Relaxed surfaces of ZnBe3Po4 (P3m1)

Miller indices refer to the conventional cell with roughly a = 4.2 Å, c = 13.9 Å. A slab's termination, or an adsorbate's site, needn't be the most stable one. Unless it was free, the lattice is the bulk crystal's, which may come from another functional.

A (10-10) slab (9 Be, 12 Po and 3 Zn atoms), relaxed in r2SCAN+rVV10 with the first 8 atoms held:
24
Lattice="4.1977 0 0 0 13.8911 0 0 0 22.7824" pbc="T T F"
Po 0 2.699 10.785
Be 0 6.906 10.785
Po 0 9.449 10.785
Zn 0 13.889 10.785
Be 2.099 3.523 11.997
Po 2.099 6.069 11.997
Be 2.099 10.276 11.997
Po 2.099 12.806 11.997
Po 2.099 2.906 7.018
Po 2.099 9.544 7.063
Zn 2.099 0.397 7.659
Be 2.099 7.269 7.818
Po 0 12.807 8.246
Be 0 10.193 8.344
Be 0 3.448 8.351
Po 0 6.056 8.381
Po 2.099 2.592 14.399
Be 2.099 6.827 14.425
Po 2.099 9.465 14.425
Zn 2.099 13.623 14.58
Be 0 3.844 14.94
Be 0 10.688 15.062
Po 0 6.14 15.683
Po 0 12.878 16.081

A (11-20) slab (15 Be, 20 Po and 5 Zn atoms), relaxed in r2SCAN+rVV10:
40
Lattice="7.2706 0 0 0 13.8911 0 0 0 22.6954" pbc="T T F"
Po 5.002 12.747 6.709
Po 2.353 2.726 7.056
Po 4.907 6.065 7.105
Po 2.363 9.43 7.096
Zn 2.864 0.166 7.533
Be 4.49 10.529 7.671
Be 4.464 3.749 7.775
Be 2.799 7.119 7.786
Zn 5.934 13.746 9.042
Be 1.259 3.439 9.229
Be 5.991 6.868 9.239
Be 1.264 10.235 9.222
Po 1.185 12.777 9.154
Po 6.078 2.594 9.263
Po 1.159 6.008 9.286
Po 6.079 9.432 9.267
Po 2.418 2.62 11.348
Be 4.85 3.432 11.348
Po 4.834 6.005 11.348
Be 2.405 6.858 11.348
Po 2.418 9.417 11.348
Be 4.844 10.25 11.348
Po 4.859 12.788 11.348
Zn 2.362 13.789 11.348
Po 6.078 2.594 13.433
Po 1.159 6.008 13.409
Po 6.079 9.432 13.429
Be 1.259 3.439 13.466
Be 5.991 6.868 13.456
Be 1.264 10.235 13.473
Po 1.185 12.777 13.541
Zn 5.934 13.746 13.653
Be 4.464 3.749 14.92
Be 2.799 7.119 14.91
Be 4.49 10.529 15.024
Zn 2.864 0.166 15.162
Po 2.353 2.726 15.639
Po 4.907 6.065 15.59
Po 2.363 9.43 15.6
Po 5.002 12.747 15.986

A (11-21) slab (15 Be, 20 Po and 5 Zn atoms), relaxed in r2SCAN+rVV10 with the first 16 atoms held:
40
Lattice="7.2706 0 0 3.6353 14.0488 0 0 0 24.2728" pbc="T T F"
Po 6.059 9.029 10.234
Be 8.482 9.847 10.357
Po 8.482 12.348 10.735
Zn 6.059 13.419 10.897
Po 2.424 2.042 11.301
Be 4.847 2.857 11.424
Po 4.847 5.374 11.804
Be 2.424 6.202 11.929
Po 2.424 8.715 12.309
Be 4.847 9.533 12.432
Po 4.847 12.035 12.81
Zn 9.694 13.106 12.972
Po 6.059 1.728 13.376
Be 1.212 2.543 13.499
Po 8.482 5.06 13.879
Be 6.059 5.888 14.004
Po 2.328 2.538 7.11
Po 4.901 6.017 7.635
Be 4.272 3.632 7.896
Po 9.614 9.405 8.145
Po 5.079 12.738 8.395
Be 2.817 7.009 8.456
Be 4.457 10.416 8.895
Be 1.318 3.16 9.224
Zn 10.096 13.816 9.173
Po 6.089 2.407 9.251
Po 8.461 5.681 9.785
Be 6.019 6.496 9.826
Po 6.124 8.409 14.358
Be 8.547 9.226 14.485
Po 8.311 11.762 14.875
Be 4.394 2.541 15.028
Zn 5.81 12.947 15.191
Be 2.851 5.931 15.507
Po 2.228 1.54 15.648
Po 4.93 4.752 16
Be 4.649 9.238 16.15
Po 2.437 8.173 16.503
Zn 10.136 11.594 16.635
Po 5.242 11.312 17.441

A (10-12) slab (24 Be, 32 Po and 8 Zn atoms), relaxed in r2SCAN+rVV10 with the first 24 atoms held:
64
Lattice="8.3954 0 0 0 15.6788 0 0 0 27.1833" pbc="T T F"
Po 0 10.222 11.455
Po 4.198 10.222 11.455
Po 2.099 2.568 11.551
Po 6.297 2.568 11.551
Po 0 6.124 12.045
Po 4.198 6.124 12.045
Po 2.099 14.137 12.136
Po 6.297 14.137 12.136
Be 2.099 6.295 13.502
Be 6.297 6.295 13.502
Be 0 14.305 13.592
Be 4.198 14.305 13.592
Be 2.099 2.185 14.087
Be 6.297 2.185 14.087
Zn 0 10.058 14.104
Zn 4.198 10.058 14.104
Po 2.099 8.536 14.675
Po 6.297 8.536 14.675
Po 0 0.882 14.772
Po 4.198 0.882 14.772
Po 2.099 4.438 15.266
Po 6.297 4.438 15.266
Po 0 12.451 15.357
Po 4.198 12.451 15.357
Po 2.193 11.736 7.951
Po 6.202 11.736 7.951
Po 4.198 4.047 8.238
Po 0 4.073 8.363
Zn 0 12.99 8.439
Zn 4.198 13.394 8.369
Be 2.174 5.438 8.571
Be 6.221 5.438 8.571
Po 0 0.007 8.734
Po 2.091 7.815 8.796
Po 6.304 7.815 8.796
Po 4.198 0.258 8.872
Be 0 2.053 9.998
Be 0 7.966 10.223
Be 4.198 7.958 10.228
Be 2.124 0.215 10.313
Be 6.271 0.215 10.313
Be 4.198 3.973 10.724
Zn 2.106 11.721 10.676
Zn 6.289 11.721 10.676
Be 0 4.004 10.938
Be 0 4.759 16.709
Be 4.198 4.827 16.679
Be 2.115 12.25 16.724
Be 6.281 12.25 16.724
Be 0 0.459 17.277
Be 4.198 0.481 17.278
Zn 1.942 8.176 17.338
Zn 6.453 8.176 17.338
Po 2.11 14.82 18.139
Po 6.285 14.82 18.139
Be 2.105 1.54 18.304
Be 6.291 1.54 18.304
Po 0 6.644 18.323
Po 4.198 6.869 18.312
Be 4.198 9.567 18.277
Po 0 2.841 18.535
Po 4.198 2.9 18.535
Po 2.027 10.635 18.585
Po 6.368 10.635 18.585
